Relaxed structures from a DFT study of Al on Hf's site in a stack of amorphous HfO2 and amorphous SiO2 between TiN(001) electrodes with 1.7 more O per nm²

They can include metastable forms and reference structures, such as a clean host or a free molecule. Learned potentials proposed many of the starting structures, and made any amorphous part.

A periodic cell (Hf35N65O122Si24Ti65), relaxed in HSE06:
311
Lattice="10.79 0 0 0 10.79 0 -0.2897 2.055 31.5144" pbc="T T T"
N 10.562 1.135 0.032
N 1.425 3.577 0.033
N 0.561 7.728 0.049
N 6.373 0.291 0.067
N 3.915 1.944 0.064
N 8.055 2.759 0.136
N 5.535 4.427 0.051
N 9.694 5.287 0.114
N 7.186 6.861 0.126
N 4.667 8.552 0.092
N 8.864 9.416 0.061
N 2.248 10.24 0.09
Ti 4.319 10.623 0.119
Ti 5.95 2.307 0.209
Ti 3.471 4.035 0.178
Ti 1.033 5.704 0.179
Ti 5.067 6.501 0.183
Ti 2.634 8.124 0.179
N 8.465 0.694 2.119
Ti 10.559 1.089 2.114
N 1.809 1.521 2.103
Ti 3.854 1.907 2.139
Ti 8.113 2.75 2.125
N 10.124 3.18 2.087
N 3.473 4.001 2.138
N 7.629 4.817 2.116
N 0.97 5.665 2.125
Ti 3.058 6.072 2.108
N 5.14 6.501 2.139
Ti 7.239 6.911 2.123
N 9.285 7.338 2.1
N 2.624 8.168 2.128
N 6.805 8.993 2.091
N 0.143 9.826 2.073
Ti 2.2 10.3 2.139
N 4.314 10.646 2.136
Ti 6.406 0.291 2.164
N 5.974 2.344 2.151
Ti 1.358 3.512 2.165
Ti 5.621 4.431 2.195
Ti 9.63 5.258 2.154
Ti 0.51 7.797 2.176
Ti 4.759 8.59 2.183
Ti 8.853 9.4 2.154
N 10.534 1.111 4.236
Ti 5.962 2.299 4.193
N 8.046 2.766 4.242
N 1.397 3.584 4.22
Ti 3.461 4.028 4.22
N 5.545 4.422 4.241
N 9.697 5.245 4.218
Ti 1.028 5.692 4.206
Ti 5.089 6.515 4.198
N 7.218 6.906 4.236
N 0.558 7.755 4.212
Ti 2.613 8.135 4.245
N 4.726 8.575 4.24
Ti 6.833 9.024 4.216
N 8.88 9.406 4.219
Ti 0.128 9.821 4.246
N 2.225 10.247 4.248
N 6.392 11.048 4.243
Ti 8.414 0.711 4.327
Ti 1.849 1.522 4.316
N 3.876 1.935 4.26
Ti 10.115 3.185 4.286
Ti 7.611 4.803 4.294
N 3.067 6.087 4.252
Ti 9.315 7.299 4.292
Ti 4.345 10.656 4.256
Ti 10.558 1.079 6.344
N 5.964 2.338 6.332
Ti 1.351 3.571 6.301
N 3.466 4.018 6.304
Ti 5.582 4.45 6.278
Ti 9.658 5.263 6.272
N 0.984 5.68 6.332
N 5.143 6.499 6.297
Ti 0.586 7.778 6.266
N 2.663 8.166 6.321
Ti 4.765 8.552 6.287
Ti 8.876 9.375 6.291
N 4.312 10.645 6.347
Ti 6.387 11.034 6.325
N 8.46 0.68 6.36
N 1.81 1.533 6.363
Ti 3.866 1.966 6.416
Ti 8.031 2.777 6.392
N 10.095 3.176 6.385
N 7.626 4.833 6.364
Ti 3.134 6.08 6.401
Ti 7.166 6.891 6.388
N 9.289 7.318 6.376
N 6.819 8.99 6.388
N 0.154 9.817 6.378
Ti 2.226 10.268 6.365
Ti 3.46 4.047 8.338
N 5.527 4.429 8.338
Ti 4.421 10.581 8.325
Ti 8.385 0.672 8.393
Ti 1.784 1.574 8.388
Ti 5.931 2.324 8.4
Ti 10.125 3.269 8.394
N 1.363 3.63 8.419
Ti 7.599 4.754 8.414
N 9.704 5.236 8.382
Ti 0.947 5.709 8.381
Ti 5.16 6.532 8.368
Ti 9.371 7.276 8.423
N 0.585 7.763 8.4
Ti 2.633 8.159 8.358
N 4.786 8.586 8.35
N 8.902 9.389 8.377
Ti 0.076 9.74 8.428
N 10.551 1.101 8.524
N 3.865 1.928 8.512
N 3.073 6.102 8.485
N 7.237 6.9 8.527
Ti 6.867 9.057 8.548
N 6.378 11.047 8.456
N 8.03 2.751 8.591
N 2.285 10.242 8.645
O 2.947 8.108 10.342
O 8.501 0.693 10.432
O 5.853 2.467 10.433
O 0.212 9.885 10.41
O 1.685 1.92 10.533
O 3.139 4.047 10.534
O 7.588 4.755 10.466
O 1.041 5.833 10.511
O 5.208 6.47 10.496
O 9.239 7.102 10.493
O 10.101 3.057 10.645
Hf 3.275 6.146 10.634
O 7.144 8.899 10.57
Hf 3.86 2.111 10.657
Hf 7.192 6.765 10.72
Hf 7.773 2.763 10.893
Hf 10.597 1.001 10.969
Hf 2.195 9.82 10.956
O 3.981 10.861 11.209
Hf 1.041 3.957 11.322
Hf 10.548 7.098 11.947
Hf 7.918 10.154 12.017
O 1.46 8.232 12.271
O 1.328 11.125 12.41
O 6.844 1.132 12.492
O 9.443 1.022 12.621
O 10.574 5.094 12.595
O 2.751 5.616 12.585
O 3.992 2.212 12.683
O 9.355 8.785 12.699
O 7.985 3.446 12.861
O 7.097 6.609 12.861
O 6.118 9.495 12.96
Hf 4.962 11.25 13.189
O 1.482 3.183 13.329
O 5.193 4.538 13.35
Hf 2.251 7.229 13.817
Hf 3.428 4.013 13.966
Hf 7.002 4.794 13.965
O 4.15 7.735 14.014
Hf 8.219 1.757 14.08
O -0.041 7.154 14.065
Hf 1.818 1.091 14.195
Hf 6.112 7.891 14.153
O 3.331 10.427 14.261
O 8.233 10.416 14.346
Hf -0.078 4.539 14.57
Hf 9.849 8.942 14.7
O 9.971 2.696 14.822
O 1.892 5.491 14.941
O 0.249 10.662 14.917
O 3.473 2.173 14.982
O 5.91 11.647 14.987
O 8.815 5.294 15.113
O 6.896 3.251 15.444
O 7.989 8.181 15.398
O 6.372 6.183 15.475
O 1.781 8.38 15.478
O 5.558 9.082 15.799
O 4.239 4.26 15.889
O 8.355 1.348 16.14
Hf 3.583 9.256 16.075
O 1.352 1.898 16.241
Hf 7.168 10.331 16.193
Hf 4.955 2.262 16.3
Hf 10.357 11.797 16.511
O 0.18 5.001 16.63
Hf 8.398 6.553 16.63
O 3.509 7.031 16.581
O 10.208 7.61 16.681
Hf 1.426 6.695 16.767
O 9.246 9.987 16.869
O 3.519 11.063 16.907
Hf 5.015 5.745 16.952
Hf 7.874 2.953 17.373
O 6.386 11.893 17.505
O 9.822 2.569 17.796
O 6.053 3.965 17.759
O 6.73 6.784 17.89
Hf 2.233 1.457 18.027
O 8.669 4.888 18.115
O 0.624 10.884 18.059
O 4.02 2.552 18.205
O 1.377 8.312 18.186
O 6.871 9.491 18.163
Hf 10.23 9.01 18.352
Hf 0.041 4.191 18.488
O 4.039 8.995 18.541
O 1.555 5.715 18.617
O 4.422 6.251 18.829
O 1.446 2.996 19.022
O 9.075 7.484 19.086
Hf 5.673 7.997 19.123
O 7.449 2.287 19.306
Hf 7.042 11.04 19.394
Hf 5.538 3.14 19.488
Hf 2.381 9.137 19.685
O 8.962 10.431 19.923
O 2.702 11.243 19.937
Hf 8.354 5.89 20.02
Hf 2.849 5.775 20.122
O 5.282 11.963 20.142
O 0.349 9.257 20.336
O 10.082 4.741 20.455
O 6.885 4.429 20.553
O 6.314 9.449 20.649
O 4.463 4.552 20.729
O 6.121 6.809 20.745
O 2.916 7.613 20.736
Si 3.901 11.629 20.946
Si 9.983 10.057 21.156
Si 5.787 5.348 21.344
O 1.635 5.079 21.529
O 4.16 10.24 21.731
O 3.75 2.122 21.921
Si 0.193 4.513 21.881
O 8.336 6.221 21.948
O -0.145 11.303 21.901
Si 5.713 9.835 22.103
O 0.266 2.957 22.271
O 9.265 9.137 22.277
O 6.54 11.159 22.564
O 5.68 5.213 22.928
Si 0.419 1.546 22.997
O 10.292 5.2 23.167
O 5.666 8.758 23.287
Si 8.862 5.914 23.432
O 1.963 11.974 23.354
Si 3.369 1.935 23.526
O 6.548 2.819 23.535
O 0.625 8.469 23.611
Si 9.799 8.67 23.749
Si 6.22 12.069 23.893
O 3.179 9.185 24.04
Si 6.384 4.336 24.108
O 4.613 11.889 24.149
O 9.075 7.313 24.201
O 7.846 4.991 24.306
O 3.219 3.243 24.45
O 10.458 12.172 24.412
Si 4.61 8.578 24.504
Si 1.743 8.877 24.715
O 4.337 7.021 24.83
O 9.534 9.792 24.871
O 7.079 11.515 25.097
O 5.416 4.279 25.406
O 1.236 10.213 25.446
Si -0.228 10.911 25.451
Si 3.862 3.939 25.79
O 1.947 7.658 25.765
O 5.109 9.221 25.898
O 2.98 5.251 26.102
Si 3.288 6.807 26.073
Si 7.165 11.593 26.724
O 10.271 11.365 26.938
O 7.876 2.217 27.022
O 3.746 3.123 27.163
O 7.879 10.22 27.197
O 5.636 11.732 27.24
O 3.986 7.398 27.416
Si 4.913 8.741 27.461
O 8.235 4.819 27.64
O 8.685 7.507 27.661
O 1.704 12.437 27.673
O 10.187 3.005 27.864
Si 8.593 3.275 28.028
Si 0.125 12.36 28.054
O 6.322 8.471 28.155
Si 7.909 8.886 28.151
O 4.17 9.9 28.33
Si 2.832 2.552 28.391
Si 8.55 6.133 28.576
Si 5.003 11.28 28.659
O 3.933 12.406 29.232
O 2.094 3.521 29.424
O 8.1 2.931 29.519
O 9.802 5.657 29.504
O 8.655 9.286 29.521
O -0.081 11.797 29.529
O 7.342 6.513 29.592
O 6.23 11.056 29.634
Ti 8.142 2.776 31.329
Ti 1.647 3.591 31.284
Ti 9.894 5.274 31.321
Ti 8.976 9.335 31.317
Ti 7.264 6.836 31.385
Ti -0.177 11.859 31.369
N 2.768 8.14 31.467
Ti 6.522 11.113 31.482
